Relaxed structures from a DFT study of F on O's site in amorphous In-Zn oxide (In:Zn = 2:1)

They can include metastable forms and reference structures, such as a clean host or a free molecule. Learned potentials proposed many of the starting structures, and made any amorphous part.

A periodic cell (FIn48O95Zn24, charge +1), relaxed in r2SCAN:
168
Lattice="13.0218 0 0 0 13.0218 0 0 0 13.0218" pbc="T T T"
Zn 5.623 10.852 0.014
O 3.656 4.829 0.171
O 2.688 1.097 0.314
In 13.011 7.544 0.307
O 2.189 7.647 0.436
O 5.078 2.049 0.603
O 10.893 8.013 0.567
O 2.491 10.884 0.66
Zn 12.802 4.63 0.776
Zn 9.863 6.317 0.847
Zn 7.268 8.736 0.947
Zn 3.308 9.202 0.922
O 0.391 12.827 0.945
In 6.945 2.777 0.988
In 5.815 5.94 0.993
O 6.454 12.317 1.035
In 3.21 3.019 1.067
O 10.831 4.346 1.104
O 0.978 3.213 1.219
O 5.246 9.365 1.289
In 8.459 11.793 1.335
O 10.22 0.067 1.427
O 11.727 10.404 1.435
O 7.739 6.897 1.477
In 2.442 12.588 1.806
O 0.351 6.245 1.945
O 8.594 9.783 2.027
In 2.426 6.672 2.356
In 12.088 12.179 2.39
O 6.217 4.31 2.466
In 10.613 8.899 2.457
O 4.532 6.662 2.602
O 7.399 1.718 2.771
O 10.421 6.516 2.838
O 2.997 4.136 2.865
O 2.736 8.834 2.906
Zn 9.395 0.854 3.134
In 5.967 12.806 3.069
O 3.844 0.124 3.184
In 10.48 4.271 3.157
In 4.899 8.804 3.294
O 1.11 11.747 3.401
O 8.128 12.295 3.385
In 8.42 6.814 3.612
O 12.393 8.682 3.685
O 1.001 1.512 3.759
In 1.258 3.568 3.823
In 4.684 4.849 3.799
O 5.831 10.686 3.84
In 12.591 6.59 3.913
O 10.363 2.357 3.987
O 8.637 4.782 4.042
O 6.866 8.141 4.004
In 1.196 9.781 4.007
O 11.201 12.884 4.046
O 12.371 4.49 4.135
In 7.951 10.177 4.125
In 7.282 3.224 4.201
O 1.707 6.42 4.311
O 9.565 8.702 4.3
Zn 12.222 1.479 4.426
Zn 2.316 0.223 4.525
O 5.366 3.361 5.242
O 5.888 12.939 5.272
O 4.368 8.812 5.416
O 4.779 6.113 5.453
O 8.988 11.285 5.633
O 8.057 2.006 5.729
In 11.195 8.792 5.668
F 2.849 11.38 5.687
Zn 10.886 11.874 5.668
O 1.594 4.035 5.822
In 2.827 7.322 5.816
In 5.02 10.944 5.794
Zn 7.825 13.011 5.76
Zn 4.955 1.501 5.928
O 11.593 6.727 5.852
O 1.389 8.852 5.858
O 12.252 10.538 5.915
In 6.209 7.764 5.986
O 3.062 1.033 6.145
In 10.128 2.345 6.214
O 12.306 2.373 6.197
O 7.918 6.607 6.431
In 12.616 4.551 6.48
O 6.736 9.782 6.587
Zn 9.841 6.364 6.806
O 10.727 0.341 6.851
Zn 2.124 2.57 6.892
O 10.489 4.392 6.921
In 4.784 4.729 7.01
In 0.944 10.335 7.237
O 9.86 8.8 7.326
Zn 12.712 0.912 7.457
In 8.459 10.553 7.53
Zn 7.341 2.588 7.56
O 3.106 6.21 7.595
Zn 2.943 12.778 7.602
O 7.899 12.693 7.723
O 5.737 1.521 7.752
O 1.001 12.372 7.806
O 4.688 11.294 7.883
O 3.608 3.398 8.055
O 6.541 4.366 8.078
O 5.622 7.574 8.06
O 9.162 2.272 8.195
O 0.341 5.167 8.307
O 1.146 2.096 8.511
In 7.302 6.297 8.483
Zn 5.737 9.543 8.485
O 2.37 9.399 8.641
In 9.749 0.223 8.747
In 6.098 12.708 8.845
In 9.749 4.122 8.946
O 9.42 6.206 8.874
O 12.637 10.268 8.945
In 2.266 4.674 9.073
In 3.621 7.564 9.096
In 10.874 9.164 9.081
O 9.775 11.049 9.129
O 11.766 0.78 9.285
Zn 4.885 2.341 9.252
O 3.604 0.056 9.404
O 6.99 10.737 9.351
O 12.146 7.664 9.79
In 0.027 12.212 9.847
Zn 2.398 1.505 9.961
In 3.552 10.971 10.027
In 12.731 2.499 10.132
In 0.83 8.932 10.14
O 3.965 5.478 10.229
O 4.63 9.086 10.169
O 11.296 4.048 10.316
In 12.726 5.712 10.256
O 1.903 7.147 10.417
O 6.191 1.064 10.495
O 7.296 6.896 10.506
O 8.479 3.641 10.559
O 9.064 0.29 10.733
O 1.113 4.011 10.705
Zn 9.358 7.083 10.733
O 1.587 10.99 10.752
O 3.874 2.485 10.904
O 9.761 8.967 10.903
In 8.378 10.706 10.851
O 0.91 0.875 11.028
Zn 7.884 1.825 11.037
Zn 6.042 8.221 11.302
Zn 7.601 5.169 11.41
Zn 4.679 4.139 11.567
O 4.628 11.767 11.683
O 11.921 11.752 11.674
In 4.632 0.775 12.035
In 3.124 6.456 11.987
O 9.41 5.711 12.111
O 13.016 9.231 12.137
O 11.63 2.023 12.186
In 10.124 3.649 12.209
O 7.049 9.643 12.22
In 10.447 0.242 12.313
O 12.654 5.834 12.309
O 5.015 7.179 12.539
In 10.957 9.864 12.467
O 6.359 4.398 12.606
O 9.383 11.293 12.556
In 0.735 11.148 12.669
O 8.626 2.236 12.89
In 0.59 1.619 12.967

A periodic cell (FIn48O95Zn24, charge +1), relaxed in HSE06:
168
Lattice="13.0218 0 0 0 13.0218 0 0 0 13.0218" pbc="T T T"
Zn 5.633 10.871 0.015
O 3.613 4.821 0.176
O 2.68 1.093 0.329
In 0.02 7.551 0.295
O 2.188 7.657 0.446
O 5.061 2.067 0.565
O 10.939 8.02 0.566
O 2.474 10.88 0.658
Zn 12.834 4.641 0.776
Zn 10.021 6.274 0.81
Zn 7.245 8.748 0.946
Zn 3.316 9.213 0.932
O 0.384 12.818 0.931
In 6.904 2.802 1.007
In 5.767 5.945 0.992
O 6.485 12.302 1.048
In 3.199 3.009 1.081
O 10.862 4.329 1.111
O 0.986 3.204 1.196
O 5.241 9.382 1.312
In 8.484 11.781 1.313
O 10.224 0.059 1.391
O 11.686 10.409 1.439
O 7.646 6.908 1.462
In 2.439 12.574 1.797
O 0.361 6.271 1.955
O 8.603 9.777 2.008
In 2.413 6.738 2.379
In 12.096 12.168 2.378
O 6.197 4.323 2.472
In 10.626 8.885 2.452
O 4.499 6.652 2.612
O 7.362 1.727 2.778
O 10.4 6.517 2.807
O 3.017 4.039 2.913
O 2.754 8.854 2.921
O 3.862 0.096 3.149
Zn 9.408 0.855 3.106
In 5.996 12.796 3.066
In 10.486 4.273 3.161
In 4.924 8.802 3.306
O 1.094 11.724 3.365
O 8.157 12.293 3.353
In 8.386 6.802 3.501
O 12.403 8.672 3.685
O 1.007 1.515 3.777
In 1.258 3.559 3.847
In 4.67 4.843 3.806
In 12.609 6.593 3.931
O 5.875 10.674 3.855
O 10.36 2.362 3.981
O 8.629 4.789 4.002
O 6.88 8.123 4.024
In 1.196 9.783 3.999
O 11.213 12.875 4.026
O 12.377 4.501 4.123
In 7.978 10.183 4.094
In 7.284 3.23 4.198
O 1.718 6.446 4.325
O 9.568 8.708 4.27
Zn 12.219 1.47 4.427
Zn 2.379 0.263 4.506
O 5.389 3.376 5.249
O 5.902 12.942 5.254
O 4.4 8.804 5.412
O 4.773 6.107 5.454
O 8.965 11.279 5.631
F 2.925 11.417 5.634
O 8.067 2.025 5.727
In 11.152 8.78 5.663
Zn 10.871 11.875 5.656
Zn 7.822 0 5.779
O 1.56 4.031 5.833
O 11.566 6.732 5.835
In 2.845 7.35 5.819
O 1.433 8.901 5.848
In 5.059 10.941 5.793
Zn 4.976 1.507 5.93
O 12.209 10.506 5.944
In 6.229 7.758 6.004
O 3.082 1.05 6.155
In 10.127 2.337 6.219
O 12.289 2.365 6.196
In 12.609 4.53 6.499
O 7.893 6.586 6.493
O 6.735 9.769 6.626
Zn 9.818 6.326 6.806
O 10.714 0.336 6.856
Zn 2.134 2.575 6.904
O 10.499 4.378 6.933
In 4.785 4.749 7.011
In 0.905 10.321 7.248
O 9.855 8.819 7.34
Zn 12.708 0.907 7.464
In 8.459 10.56 7.533
Zn 7.343 2.604 7.557
O 3.101 6.245 7.594
Zn 2.959 12.745 7.579
O 7.908 12.691 7.737
O 5.749 1.516 7.758
O 1.005 12.349 7.794
O 4.705 11.321 7.864
O 3.599 3.434 8.05
O 6.509 4.364 8.102
O 5.613 7.567 8.073
O 9.167 2.277 8.191
O 0.339 5.185 8.305
O 1.131 2.089 8.506
In 7.281 6.283 8.514
Zn 5.734 9.553 8.484
O 2.344 9.401 8.642
In 9.752 0.225 8.757
In 6.11 12.71 8.848
O 9.403 6.174 8.886
In 9.752 4.108 8.964
O 12.625 10.269 8.961
In 2.26 4.703 9.069
In 3.603 7.585 9.098
In 10.873 9.163 9.082
O 9.754 11.041 9.144
Zn 4.888 2.36 9.23
O 11.778 0.766 9.286
O 3.585 0.034 9.4
O 6.986 10.749 9.365
O 12.153 7.662 9.78
In 0.04 12.212 9.84
Zn 2.392 1.492 9.944
In 3.549 10.983 10.047
In 12.735 2.493 10.135
In 0.822 8.935 10.14
O 3.933 5.487 10.238
O 4.616 9.106 10.155
O 11.3 4.032 10.319
In 12.711 5.705 10.255
O 1.916 7.183 10.438
O 6.199 1.045 10.498
O 7.29 6.879 10.524
O 8.486 3.638 10.568
O 9.127 0.361 10.741
O 1.099 4.025 10.676
Zn 9.347 7.06 10.734
O 1.584 10.995 10.744
In 8.373 10.634 10.849
O 3.877 2.474 10.876
O 9.779 8.945 10.906
O 0.904 0.883 11.03
Zn 7.883 1.824 11.068
Zn 6.014 8.203 11.302
Zn 7.611 5.151 11.45
Zn 4.638 4.137 11.581
O 11.936 11.74 11.667
O 4.596 11.784 11.708
In 4.626 0.789 12.013
In 3.107 6.455 11.995
O 9.43 5.689 12.121
O 13.02 9.241 12.138
O 11.633 2.016 12.193
In 10.119 3.619 12.221
O 7.028 9.633 12.21
In 10.489 0.213 12.293
O 12.662 5.85 12.308
In 10.966 9.863 12.468
O 9.383 11.279 12.521
O 6.321 4.42 12.614
O 4.973 7.193 12.551
In 0.744 11.152 12.652
O 8.581 2.299 12.924
In 0.593 1.609 12.97

A periodic cell (FIn48O95Zn24, charge -1), relaxed in r2SCAN:
168
Lattice="13.0218 0 0 0 13.0218 0 0 0 13.0218" pbc="T T T"
O 3.65 4.859 0.133
In 13.006 7.474 0.21
O 2.539 1.229 0.29
O 2.18 7.722 0.42
O 10.885 7.936 0.485
O 5.025 1.956 0.771
Zn 12.708 4.648 0.816
Zn 9.755 6.31 0.812
O 6.248 12.319 0.846
Zn 7.164 8.699 0.946
O 2.401 11.047 0.94
In 6.865 2.823 1.043
In 3.214 3.07 1.031
In 5.777 5.957 1.043
Zn 3.213 9.331 0.993
O 10.763 4.391 1.079
In 8.255 11.718 1.123
O 0.271 12.828 1.054
O 10.019 0.02 1.322
O 0.853 3.224 1.336
O 5.191 9.364 1.282
O 11.655 10.327 1.341
O 7.727 6.883 1.458
O 0.339 6.269 1.904
O 8.546 9.755 1.931
In 2.282 12.895 1.947
In 11.733 12.142 2.237
In 2.385 6.741 2.397
In 10.543 8.815 2.397
O 6.183 4.336 2.493
O 4.478 6.657 2.621
O 7.164 1.669 2.812
O 10.336 6.546 2.802
O 2.943 4.097 2.868
O 2.692 8.856 2.91
Zn 9.182 0.841 3.009
In 5.874 12.827 3.045
In 10.363 4.294 3.129
O 8.012 12.232 3.155
O 3.793 0.077 3.285
In 4.806 8.859 3.325
O 1.224 1.25 3.521
In 1.094 3.376 3.598
In 8.347 6.864 3.627
O 12.251 8.656 3.687
In 4.615 4.824 3.835
In 1.034 9.989 3.804
O 5.758 10.72 3.847
O 9.765 2.458 3.866
In 12.568 6.585 3.887
O 12.288 4.48 3.974
O 6.774 8.178 3.963
In 7.861 10.209 4.031
O 11.092 12.956 3.955
O 8.568 4.881 4.1
In 7.334 3.214 4.219
O 9.457 8.729 4.26
O 1.641 6.569 4.352
Zn 12.678 0.831 4.632
Zn 2.424 0.199 4.861
O 5.401 3.408 5.283
O 5.877 12.941 5.312
O 4.768 6.14 5.441
O 4.319 8.845 5.463
O 1.473 4.038 5.564
In 11.088 8.723 5.639
O 8.805 11.349 5.559
F 2.989 11.385 5.575
Zn 10.706 11.877 5.55
O 7.937 2.016 5.827
O 11.566 6.665 5.834
O 1.259 9.112 5.763
Zn 7.751 0.036 5.882
O 12.206 2.348 5.855
In 2.664 7.555 5.882
In 5.024 10.994 5.878
O 0.651 12.726 5.942
Zn 5.103 1.555 6.037
In 10.077 2.301 6.032
In 6.156 7.771 5.964
O 11.871 10.511 6.136
O 3.222 1.238 6.267
In 12.578 4.456 6.36
O 7.925 6.644 6.381
O 6.676 9.77 6.591
O 10.619 0.351 6.743
Zn 9.811 6.235 6.714
Zn 2.181 2.808 6.763
O 10.501 4.324 6.857
In 4.837 4.811 7.019
In 0.823 10.749 6.966
Zn 12.643 0.858 7.223
O 9.744 8.774 7.332
In 8.432 10.54 7.498
O 3.031 6.25 7.555
Zn 7.381 2.654 7.679
O 7.905 12.664 7.795
Zn 2.576 0.486 7.935
O 5.832 1.539 7.911
O 3.592 3.508 8.044
O 5.642 7.504 8.037
O 1.094 1.916 8.125
O 9.23 2.26 8.145
O 6.589 4.426 8.076
O 4.756 11.282 8.051
O 0.305 4.858 8.36
In 7.379 6.327 8.443
O 1.706 11.918 8.447
Zn 5.702 9.502 8.52
O 2.428 9.208 8.631
In 9.817 0.216 8.7
O 9.496 6.113 8.822
In 9.854 4.042 8.936
In 10.925 9.258 8.946
O 12.694 10.306 8.889
In 6.132 12.672 8.95
O 11.915 0.649 9.122
In 2.313 4.796 9.128
In 3.667 7.549 9.087
O 9.786 11.074 9.115
Zn 4.629 2.238 9.197
O 7.068 10.597 9.289
O 3.657 0.46 9.559
O 12.135 7.673 9.651
In 12.927 2.434 9.824
In 3.372 11.073 9.757
In 0.15 12.151 9.926
In 0.869 8.903 10.029
O 4.039 5.57 10.23
In 12.65 5.754 10.164
O 4.655 9.036 10.19
O 11.445 3.924 10.29
O 1.77 6.925 10.377
O 8.533 3.628 10.55
O 7.373 6.882 10.477
O 1.553 3.511 10.624
Zn 9.446 7.042 10.632
O 9.335 0.562 10.668
O 6.517 0.611 10.76
Zn 2.579 1.72 10.773
O 9.818 8.918 10.801
In 8.371 10.531 10.796
O 1.627 10.83 10.917
O 0.861 0.871 11.063
Zn 7.936 1.831 11.069
O 4.367 2.489 11.098
Zn 6.052 8.154 11.245
Zn 7.663 5.164 11.409
Zn 4.802 4.277 11.548
O 4.476 11.695 11.565
O 11.974 11.705 11.722
O 9.505 5.691 12.026
In 3.119 6.524 11.991
O 12.993 9.162 12.072
In 4.987 0.595 12.192
In 10.122 3.588 12.204
O 12.848 5.702 12.213
O 7.025 9.598 12.212
In 10.505 0.171 12.261
O 11.551 2.002 12.328
In 10.954 9.797 12.384
O 9.362 11.269 12.428
O 5.045 7.155 12.534
O 6.419 4.465 12.657
In 0.738 11.063 12.785
Zn 5.451 10.714 12.868
In 0.445 1.636 13.017
O 8.536 2.312 12.957

A periodic cell (FIn48O95Zn24, charge -1), relaxed in HSE06:
168
Lattice="13.0218 0 0 0 13.0218 0 0 0 13.0218" pbc="T T T"
In 0.421 1.647 0.021
O 3.607 4.831 0.122
In 13.019 7.486 0.204
O 2.501 1.25 0.314
O 2.182 7.74 0.424
O 10.908 7.938 0.49
O 5.022 1.939 0.714
Zn 12.711 4.679 0.84
Zn 9.781 6.307 0.806
O 2.404 11.074 0.905
O 6.29 12.299 0.855
In 6.834 2.82 1.042
In 3.224 3.052 1.048
In 5.754 5.945 1.044
Zn 7.147 8.709 0.953
Zn 3.217 9.362 1
O 0.259 12.826 1.047
O 10.766 4.389 1.095
In 8.282 11.706 1.133
O 10.026 0.009 1.31
O 5.186 9.377 1.289
O 0.826 3.232 1.355
O 11.591 10.329 1.361
O 7.679 6.884 1.452
O 0.35 6.312 1.92
O 8.541 9.749 1.937
In 2.278 12.893 1.938
In 11.741 12.134 2.235
In 2.372 6.838 2.415
In 10.548 8.793 2.406
O 6.154 4.329 2.476
O 4.443 6.636 2.618
O 7.152 1.676 2.808
O 10.294 6.549 2.784
O 2.983 3.959 2.914
O 2.712 8.905 2.924
Zn 9.186 0.858 2.984
In 5.887 12.803 3.037
In 10.359 4.306 3.138
O 3.81 0.063 3.245
O 8.023 12.236 3.156
In 4.82 8.864 3.333
O 1.223 1.239 3.519
In 1.086 3.36 3.589
In 8.318 6.858 3.58
O 12.243 8.636 3.702
In 4.605 4.812 3.831
In 1.012 10.03 3.814
O 9.765 2.472 3.865
In 12.599 6.587 3.918
O 5.784 10.705 3.862
O 11.1 12.945 3.942
O 12.286 4.498 3.957
O 6.771 8.166 3.98
In 7.874 10.207 4.019
O 8.54 4.881 4.067
In 7.334 3.206 4.215
O 9.447 8.72 4.249
O 1.664 6.601 4.366
Zn 12.683 0.813 4.632
Zn 2.446 0.199 4.839
O 5.419 3.398 5.274
O 5.88 12.926 5.306
O 4.809 6.113 5.433
O 1.436 4.031 5.547
O 4.335 8.83 5.463
Zn 10.695 11.881 5.544
In 11.057 8.716 5.633
O 8.798 11.322 5.563
F 3.04 11.409 5.568
O 7.95 2.014 5.818
O 12.188 2.344 5.839
O 11.553 6.673 5.828
O 1.281 9.155 5.774
Zn 7.751 0.026 5.88
In 2.661 7.597 5.901
In 5.05 10.983 5.89
Zn 5.101 1.542 6.028
In 10.075 2.296 6.032
In 6.166 7.762 5.979
O 0.646 12.725 5.957
O 11.845 10.495 6.13
O 3.214 1.246 6.255
In 12.573 4.435 6.37
O 7.924 6.641 6.417
O 6.671 9.761 6.625
O 10.609 0.353 6.745
Zn 2.186 2.82 6.744
Zn 9.812 6.219 6.732
O 10.515 4.31 6.869
In 4.869 4.805 7
In 0.773 10.767 6.963
Zn 12.627 0.869 7.217
O 9.759 8.779 7.35
O 3.042 6.294 7.549
In 8.442 10.529 7.503
Zn 7.383 2.642 7.67
O 7.927 12.653 7.791
Zn 2.532 0.486 7.91
O 5.836 1.515 7.902
O 3.597 3.535 8.012
O 5.651 7.489 8.042
O 1.071 1.944 8.105
O 9.236 2.262 8.149
O 6.591 4.417 8.077
O 4.772 11.298 8.072
O 0.324 4.918 8.337
O 1.682 11.912 8.437
In 7.375 6.31 8.454
Zn 5.716 9.503 8.543
In 9.823 0.21 8.702
O 2.453 9.218 8.686
O 9.488 6.083 8.832
O 12.691 10.304 8.898
In 6.17 12.66 8.938
In 9.87 4.027 8.952
In 10.935 9.253 8.958
O 11.92 0.644 9.12
In 2.322 4.817 9.092
In 3.681 7.551 9.104
O 9.79 11.063 9.117
Zn 4.604 2.215 9.16
O 7.095 10.602 9.296
O 3.593 0.481 9.551
O 12.15 7.676 9.671
In 3.363 11.093 9.741
In 12.93 2.435 9.814
In 0.149 12.159 9.925
In 0.874 8.915 10.037
O 4.012 5.58 10.23
In 12.685 5.758 10.169
O 4.685 9.016 10.193
O 11.476 3.926 10.275
O 1.769 6.948 10.403
O 7.378 6.851 10.481
O 1.543 3.541 10.571
O 8.571 3.614 10.569
Zn 9.44 7.025 10.635
O 6.515 0.632 10.723
O 9.357 0.552 10.671
Zn 2.548 1.752 10.758
O 9.838 8.905 10.813
In 8.387 10.494 10.801
O 1.622 10.859 10.906
O 0.826 0.906 11.078
Zn 7.961 1.815 11.089
O 4.354 2.488 11.065
Zn 6.051 8.117 11.261
Zn 7.673 5.136 11.429
O 4.484 11.711 11.545
Zn 4.769 4.27 11.551
O 11.979 11.704 11.724
O 9.51 5.676 12.038
In 3.099 6.512 12.005
In 4.98 0.613 12.126
O 13.003 9.185 12.092
In 10.117 3.579 12.232
O 12.857 5.718 12.219
O 7.027 9.581 12.203
In 10.518 0.152 12.258
O 11.525 1.996 12.364
In 10.963 9.796 12.399
O 9.364 11.253 12.423
O 5.019 7.133 12.545
O 6.393 4.462 12.654
In 0.748 11.086 12.767
Zn 5.486 10.737 12.853
O 8.511 2.337 12.975

A periodic cell (In48O96Zn24), relaxed in r2SCAN:
168
Lattice="13.0218 0 0 0 13.0218 0 0 0 13.0218" pbc="T T T"
O 3.664 4.885 0.245
In 0.075 7.573 0.227
O 2.555 1.187 0.379
O 2.247 7.742 0.444
O 10.972 7.942 0.439
O 5.062 2.045 0.817
Zn 12.813 4.722 0.829
Zn 9.845 6.316 0.774
O 2.409 11.098 0.759
Zn 7.16 8.738 0.911
O 6.331 12.381 0.875
O 0.173 12.915 0.913
In 5.765 5.965 1.021
Zn 3.164 9.402 1.008
In 6.916 2.866 1.106
In 3.198 3.045 1.104
O 10.873 4.369 1.051
In 8.347 11.744 1.183
O 10.103 0.054 1.346
O 5.15 9.387 1.294
O 0.931 3.269 1.36
O 7.668 6.923 1.421
O 11.558 10.335 1.392
O 0.369 6.334 1.921
O 8.509 9.758 1.949
In 2.152 12.783 1.993
In 11.869 12.103 2.296
In 2.437 6.747 2.355
In 10.564 8.786 2.383
O 6.4 4.443 2.595
O 10.272 6.534 2.695
O 4.516 6.659 2.651
O 7.192 1.707 2.86
O 2.665 8.891 2.939
Zn 9.258 0.864 3
O 3.088 3.988 2.976
In 5.92 12.847 3.044
In 10.46 4.328 3.113
O 8.05 12.266 3.209
O 3.834 13.014 3.162
In 4.828 8.865 3.318
O 0.772 11.676 3.309
In 8.314 6.87 3.506
O 12.325 8.583 3.633
O 1.343 1.337 3.683
In 1.227 3.475 3.766
O 9.732 2.535 3.862
O 12.374 4.448 3.911
In 4.732 4.827 3.869
O 5.773 10.724 3.861
In 12.682 6.526 3.984
O 6.786 8.173 3.99
In 1.027 9.78 4.012
In 7.886 10.211 4.047
O 11.102 13.001 3.97
O 9.489 8.733 4.228
In 7.478 3.258 4.262
O 1.766 6.373 4.298
Zn 12.653 0.987 4.38
O 8.761 4.997 4.363
Zn 2.693 0.154 4.734
O 5.502 3.434 5.339
O 5.85 12.953 5.306
O 4.319 8.813 5.441
O 4.772 6.12 5.508
O 8.91 11.35 5.55
In 11.11 8.758 5.625
Zn 10.838 11.85 5.572
O 11.429 6.703 5.692
O 7.984 1.985 5.848
O 12.212 2.216 5.759
O 1.53 3.987 5.77
In 2.811 7.312 5.834
O 1.303 8.78 5.832
O 12.232 10.524 5.77
In 4.871 10.989 5.832
Zn 7.755 13.017 5.793
O 2.79 11.527 5.904
Zn 5.133 1.593 6.024
In 6.182 7.801 5.988
In 10.105 2.231 6.054
Zn 9.698 5.89 6.154
O 3.229 1.23 6.255
O 7.949 6.707 6.433
O 6.648 9.849 6.592
O 10.696 0.286 6.818
In 12.729 4.157 6.774
O 10.596 4.246 6.886
Zn 2.178 2.628 6.97
In 4.839 4.765 7.114
In 1.075 10.452 7.079
Zn 12.588 0.911 7.325
O 9.847 8.967 7.296
In 8.456 10.586 7.488
O 3.122 6.215 7.639
Zn 2.886 12.839 7.582
Zn 7.375 2.655 7.688
O 7.941 12.697 7.736
O 0.906 12.501 7.756
O 5.814 1.542 7.916
O 0.523 2.528 8.063
O 3.566 3.455 8.146
O 6.651 4.46 8.084
O 5.665 7.573 8.07
O 4.74 11.38 8.083
O 9.231 2.277 8.174
O 0.401 5.295 8.465
In 7.449 6.385 8.454
Zn 5.753 9.559 8.478
O 2.423 9.456 8.555
In 9.766 0.244 8.756
O 12.716 10.267 8.803
In 9.777 4.107 8.945
In 6.23 12.694 8.925
O 9.511 6.158 8.962
In 3.638 7.657 9.047
In 10.901 9.257 9.02
O 9.808 11.106 9.14
Zn 4.552 2.084 9.222
In 2.28 4.754 9.24
O 11.763 0.757 9.262
O 7.088 10.662 9.307
O 3.395 0.325 9.394
In 0.033 12.197 9.735
O 12.141 7.811 9.876
In 3.579 11.082 9.94
In 12.741 2.435 10.071
In 0.898 9.006 10.086
In 12.505 5.849 10.226
O 4.649 9.129 10.159
O 11.366 4.052 10.317
O 3.973 5.45 10.333
O 1.991 7.228 10.395
O 7.318 6.896 10.503
O 8.505 3.604 10.585
O 6.401 0.713 10.721
Zn 2.477 1.591 10.687
O 1.487 3.4 10.7
Zn 9.363 7.094 10.725
O 1.625 11.026 10.661
O 9.184 0.4 10.751
In 8.405 10.653 10.832
O 9.776 8.963 10.853
O 0.817 0.746 11.105
Zn 7.91 1.813 11.126
O 4.226 2.36 11.114
Zn 6.053 8.222 11.242
Zn 7.596 5.154 11.395
Zn 4.714 4.14 11.624
O 11.935 11.692 11.585
O 4.5 11.757 11.692
In 3.17 6.54 12.012
O 9.436 5.689 12.069
O 0.109 9.314 12.137
O 11.596 2.042 12.169
In 10.096 3.61 12.222
O 0.037 5.785 12.209
O 7.011 9.668 12.199
In 10.545 0.174 12.27
In 4.983 0.648 12.305
In 11.024 9.823 12.393
O 5.076 7.199 12.528
O 9.415 11.263 12.497
In 0.803 11.333 12.566
O 6.377 4.431 12.667
In 0.502 1.732 13.012
O 8.559 2.314 12.996
Zn 5.509 10.778 12.978
